Relaxed surfaces of YPtAs (P63/mmc)

Miller indices refer to the conventional cell with roughly a = 4.3 Å, c = 15.4 Å. A slab's termination, or an adsorbate's site, needn't be the most stable one. Unless it was free, the lattice is the bulk crystal's, which may come from another functional.

A (0001) slab (4 As, 4 Pt and 4 Y atoms), relaxed in RPBE with the first 6 atoms held:
12
Lattice="4.3245 0 0 -2.1623 3.7452 0 0 0 29.0273" pbc="T T F"
Y 0 0 11.528
As 0 2.497 13.337
Pt 2.162 1.248 13.622
Y 0 0 15.405
Pt 2.162 1.248 17.188
As 0 2.497 17.473
Y 0 0 7.755
Pt 0 2.497 9.067
As 2.162 1.248 9.801
Y 0 0 19.411
Pt 0 2.497 21.19
As 2.162 1.248 21.369

A (0001) slab with H added as an adsorbate (12 As, 1 H, 12 Pt and 12 Y atoms), relaxed in RPBE with the first 27 atoms held:
37
Lattice="0 7.4903 0 -6.4868 3.7452 0 0 0 29.0273" pbc="T T F"
As -2.162 1.248 6.409
As -4.325 4.994 6.409
As 0 4.994 6.409
Pt -4.325 2.497 6.587
Pt 0 2.497 6.587
Pt -2.162 6.242 6.587
Y 0 0 8.367
Y -2.162 3.745 8.367
Y -4.325 7.49 8.367
As -4.325 2.497 10.304
As 0 2.497 10.304
As -2.162 6.242 10.304
Pt -2.162 1.248 10.589
Pt -4.325 4.994 10.589
Pt 0 4.994 10.589
Y 0 0 12.372
Y -2.162 3.745 12.372
Y -4.325 7.49 12.372
Pt -2.162 1.248 14.155
Pt -4.325 4.994 14.155
Pt 0 4.994 14.155
As -4.325 2.497 14.44
As 0 2.497 14.44
As -2.162 6.242 14.44
Y 0 0 16.25
Y -2.162 3.745 16.25
Y -4.325 7.49 16.25
As -4.253 4.952 18.047
As 0 5.076 18.047
As -2.234 8.697 18.047
Pt 0 2.497 18.115
Pt -4.325 2.497 19.029
Pt -2.162 6.242 19.029
Y 0 0.242 20.026
Y -1.953 3.624 20.026
Y -4.534 7.369 20.026
H 0 2.497 21.125

A (0001) slab with H added as an adsorbate (12 As, 1 H, 12 Pt and 12 Y atoms), relaxed in RPBE with the first 27 atoms held:
37
Lattice="0 7.4903 0 -6.4868 3.7452 0 0 0 29.0273" pbc="T T F"
As -2.162 1.248 6.409
As -4.325 4.994 6.409
As 0 4.994 6.409
Pt -4.325 2.497 6.587
Pt 0 2.497 6.587
Pt -2.162 6.242 6.587
Y 0 0 8.367
Y -2.162 3.745 8.367
Y -4.325 7.49 8.367
As -4.325 2.497 10.304
As 0 2.497 10.304
As -2.162 6.242 10.304
Pt -2.162 1.248 10.589
Pt -4.325 4.994 10.589
Pt 0 4.994 10.589
Y 0 0 12.372
Y -2.162 3.745 12.372
Y -4.325 7.49 12.372
Pt -2.162 1.248 14.155
Pt -4.325 4.994 14.155
Pt 0 4.994 14.155
As -4.325 2.497 14.44
As 0 2.497 14.44
As -2.162 6.242 14.44
Y 0 0 16.25
Y -2.162 3.745 16.25
Y -4.325 7.49 16.25
As -4.325 4.993 17.952
As -0.001 4.993 18.064
As -2.164 8.738 18.064
Pt -0.058 2.528 18.614
Pt -2.106 6.274 18.61
Pt -4.326 9.921 18.614
Y -6.282 3.863 20.054
Y -2.37 3.865 20.052
Y -4.325 7.251 20.052
H -4.325 4.993 21.094

A (0001) slab with H added as an adsorbate (12 As, 1 H, 12 Pt and 12 Y atoms), relaxed in RPBE with the first 27 atoms held:
37
Lattice="0 7.4903 0 -6.4868 3.7452 0 0 0 29.0273" pbc="T T F"
As -2.162 1.248 6.409
As -4.325 4.994 6.409
As 0 4.994 6.409
Pt -4.325 2.497 6.587
Pt 0 2.497 6.587
Pt -2.162 6.242 6.587
Y 0 0 8.367
Y -2.162 3.745 8.367
Y -4.325 7.49 8.367
As -4.325 2.497 10.304
As 0 2.497 10.304
As -2.162 6.242 10.304
Pt -2.162 1.248 10.589
Pt -4.325 4.994 10.589
Pt 0 4.994 10.589
Y 0 0 12.372
Y -2.162 3.745 12.372
Y -4.325 7.49 12.372
Pt -2.162 1.248 14.155
Pt -4.325 4.994 14.155
Pt 0 4.994 14.155
As -4.325 2.497 14.44
As 0 2.497 14.44
As -2.162 6.242 14.44
Y 0 0 16.25
Y -2.162 3.745 16.25
Y -4.325 7.49 16.25
As -4.319 4.991 17.958
As 0 5 17.958
As -2.168 8.736 17.958
Pt 0 2.497 18.73
Pt -4.325 2.497 18.764
Pt -2.162 6.242 18.764
Y -2.198 3.766 20.04
Y 0 7.449 20.04
Y -4.289 7.511 20.04
H 0 2.497 20.489

A (0001) slab (12 As, 12 Pt and 12 Y atoms), relaxed in RPBE with the first 27 atoms held:
36
Lattice="0 7.4903 0 -6.4868 3.7452 0 0 0 29.0273" pbc="T T F"
As -2.162 1.248 6.409
As -4.325 4.994 6.409
As 0 4.994 6.409
Pt -4.325 2.497 6.587
Pt 0 2.497 6.587
Pt -2.162 6.242 6.587
Y 0 0 8.367
Y -2.162 3.745 8.367
Y -4.325 7.49 8.367
As -4.325 2.497 10.304
As 0 2.497 10.304
As -2.162 6.242 10.304
Pt -2.162 1.248 10.589
Pt -4.325 4.994 10.589
Pt 0 4.994 10.589
Y 0 0 12.372
Y -2.162 3.745 12.372
Y -4.325 7.49 12.372
Pt -2.162 1.248 14.155
Pt -4.325 4.994 14.155
Pt 0 4.994 14.155
As -4.325 2.497 14.44
As 0 2.497 14.44
As -2.162 6.242 14.44
Y 0 0 16.25
Y -2.162 3.745 16.25
Y -4.325 7.49 16.25
As -2.161 1.249 17.974
As -4.326 4.994 17.974
As 0 4.992 17.974
Pt -4.325 2.497 18.716
Pt 0 2.497 18.707
Pt -2.162 6.242 18.716
Y -2.164 3.746 20.023
Y -4.323 7.491 20.023
Y 0 7.489 20.023

A (10-14) slab (16 As, 16 Pt and 16 Y atoms), relaxed in r2SCAN with the first 24 atoms held:
48
Lattice="4.2681 0 0 0 21.3154 0 0 0 24.3793" pbc="T T F"
Pt 0 0.623 10.313
As 2.134 5.971 10.331
As 0 11.473 10.498
Pt 2.134 16.822 10.517
Y 2.134 2.966 10.858
Y 0 8.295 10.858
Y 2.134 13.624 10.858
Y 0 18.953 10.858
Pt 2.134 10.426 11.2
As 0 15.774 11.219
Pt 0 5.309 11.404
As 2.134 21.276 11.385
As 0 3.408 12.994
Pt 2.134 19.374 12.975
As 2.134 8.909 13.16
Pt 0 14.258 13.179
Y 0 0.402 13.521
Y 2.134 5.731 13.521
Y 0 11.06 13.521
Y 2.134 16.389 13.521
Pt 0 7.862 13.863
As 2.134 13.211 13.881
As 0 18.712 14.048
Pt 2.134 2.745 14.067
As 0 8.583 7.713
As 2.134 13.963 7.834
Pt 2.134 3.277 8.145
Pt 0 19.23 8.148
As 0 2.17 8.171
Y 2.134 0.015 8.309
Y 2.134 10.769 8.309
Y 0 15.977 8.316
As 2.134 18.139 8.285
Y 0 5.459 8.352
Pt 0 12.947 8.541
Pt 2.134 7.752 8.66
Pt 0 16.931 15.719
Pt 2.134 11.737 15.838
Y 2.134 19.225 16.028
Y 0 3.353 16.07
As 0 6.545 16.094
Y 2.134 8.707 16.063
Y 0 13.915 16.071
Pt 0 0.091 16.235
As 2.134 1.198 16.209
Pt 2.134 5.454 16.232
As 0 10.721 16.545
As 2.134 16.101 16.667

A (11-28) slab (32 As, 32 Pt and 32 Y atoms), relaxed in r2SCAN:
96
Lattice="7.3925 0 0 0 22.9611 0 0 0 25.5081" pbc="T T F"
As 5.142 4.025 7.616
As 2.457 9.751 7.573
As 2.25 15.505 7.616
As 4.935 21.232 7.573
Y 3.804 0.943 7.979
Pt 2.737 3.733 8.05
Y 3.589 12.423 7.979
Pt 4.656 15.213 8.05
Y 3.966 6.657 8.065
Y 3.427 18.137 8.065
Pt 4.843 9.561 8.158
Pt 2.55 21.042 8.158
As 1.103 2.138 8.921
As 6.289 13.618 8.921
As 6.446 7.879 8.982
As 0.947 19.359 8.982
Pt 6.047 2.213 9.112
Pt 1.515 8.036 9.127
Pt 1.345 13.693 9.112
Pt 5.877 19.516 9.127
Y 0.052 5.013 9.237
Y 0.116 10.786 9.202
Y 7.341 16.493 9.237
Y 7.277 22.266 9.202
Pt 2.384 0.651 10.477
Pt 5.008 12.131 10.477
Y 3.754 3.571 10.616
As 2.582 6.33 10.578
Y 3.714 9.329 10.644
Y 3.638 15.051 10.616
As 4.81 17.81 10.578
Y 3.679 20.81 10.644
As 4.885 0.817 10.798
Pt 5.081 6.654 10.778
As 2.508 12.298 10.798
Pt 2.312 18.134 10.778
As 6.243 4.776 11.95
As 1.149 16.256 11.95
Y 0.07 1.984 11.973
Y 0.167 7.743 11.957
Pt 1.286 10.53 12.002
Y 7.322 13.464 11.973
Y 7.225 19.223 11.957
Pt 6.106 22.01 12.002
As 6.198 10.646 12.096
As 1.194 22.126 12.096
Pt 1.325 4.958 12.178
Pt 6.067 16.438 12.178
Pt 5.021 8.856 13.33
Pt 2.371 20.337 13.33
As 2.502 3.168 13.412
As 4.891 14.649 13.412
Y 3.626 0.35 13.535
Pt 4.983 3.285 13.506
Y 3.767 11.831 13.535
Pt 2.41 14.765 13.506
Y 3.864 6.072 13.551
As 2.547 9.039 13.558
Y 3.529 17.552 13.551
As 4.845 20.519 13.558
As 6.204 1.516 14.71
Pt 1.385 7.161 14.73
As 1.188 12.997 14.71
Pt 6.008 18.641 14.73
Y 0.018 4.485 14.865
As 6.278 7.484 14.931
Y 0.058 10.244 14.892
Y 7.375 15.965 14.865
As 1.114 18.965 14.931
Y 7.334 21.724 14.892
Pt 1.312 1.683 15.031
Pt 6.081 13.164 15.031
Y 3.812 3.028 16.306
Y 3.748 8.801 16.271
Y 3.58 14.509 16.306
Y 3.645 20.282 16.271
Pt 5.042 0.121 16.396
Pt 5.211 5.778 16.381
Pt 2.351 11.601 16.396
Pt 2.181 17.259 16.381
As 2.75 5.936 16.526
As 4.643 17.416 16.526
As 2.593 0.196 16.587
As 4.8 11.676 16.587
Pt 1.146 4.253 17.35
Pt 6.246 15.734 17.35
Y 0.269 7.157 17.444
Y 7.123 18.638 17.444
Y 7.285 1.391 17.529
Pt 6.433 10.081 17.458
Y 0.108 12.871 17.529
Pt 0.959 21.562 17.458
As 6.153 4.063 17.936
As 1.446 9.789 17.892
As 1.239 15.543 17.936
As 5.946 21.27 17.892

A (0001) slab (8 As, 8 Pt and 8 Y atoms), relaxed in r2SCAN:
24
Lattice="4.2681 0 0 0 7.3925 0 0 0 30.6541" pbc="T T F"
Y 0 7.234 8.105
As 2.134 1.34 9.175
As 0 4.842 9.491
Pt 0 2.391 9.678
Pt 2.134 6.201 9.8
Y 2.134 3.674 11.408
Y 0 0.023 11.533
Pt 0 2.464 13.298
Pt 2.134 6.156 13.256
As 2.134 1.233 13.506
As 0 4.923 13.534
Y 2.134 3.713 15.315
Y 0 7.375 15.339
As 0 2.463 17.149
As 2.134 6.166 17.12
Pt 2.134 1.232 17.356
Pt 0 4.932 17.398
Y 2.134 3.673 19.121
Y 0 0.023 19.246
Pt 0 4.888 20.854
Pt 2.134 1.305 20.976
As 2.134 6.247 21.163
As 0 2.357 21.479
Y 2.134 3.855 22.549

A (10-13) slab (16 As, 16 Pt and 16 Y atoms), relaxed in r2SCAN with the first 18 atoms held:
48
Lattice="4.2681 0 0 2.134 18.9396 0 0 0 26.7866" pbc="T T F"
Pt 4.268 15.565 11.568
Y 2.134 17.723 11.607
As 2.134 1.158 11.802
As 2.134 10.267 12.301
Y 4.268 12.447 12.356
As 2.134 14.627 12.41
As 4.268 4.797 12.91
Y 2.134 7.171 13.105
Pt 4.268 9.329 13.144
Pt 4.268 18.438 13.643
Y 4.268 1.895 13.854
Pt 2.134 4.292 14.065
Pt 2.134 13.401 14.565
Y 4.268 15.559 14.603
As 2.134 17.934 14.798
As 4.268 8.103 15.298
Y 2.134 10.283 15.352
As 4.268 12.463 15.407
Pt 2.134 3.837 8.128
As 4.268 2.715 8.214
Y 4.268 5.791 8.169
Pt 2.134 8.843 8.486
Y 2.134 0.695 8.765
Pt 2.134 17.544 8.861
As 4.268 16.54 9.185
As 4.268 12.425 9.322
Y 2.134 14.396 9.524
As 2.134 6.869 9.843
Pt 2.134 11.421 10.061
Y 4.268 9.398 10.2
Pt 4.268 1.712 10.588
Y 2.134 3.952 10.911
Pt 4.268 6.433 11.033
As 2.134 2.623 15.834
Y 4.268 4.995 16.107
Pt 2.134 7.14 16.241
Pt 2.134 16.286 16.657
Pt 4.268 2.038 16.924
Y 4.268 18.546 17.112
Pt 4.268 11.231 17.531
Y 2.134 13.399 17.502
As 4.268 15.587 17.733
Y 4.268 8.286 18.212
As 2.134 10.344 18.413
As 2.134 6.084 18.558
Y 2.134 2.841 18.861
Pt 4.268 5.101 18.866
As 4.268 0.757 19.043
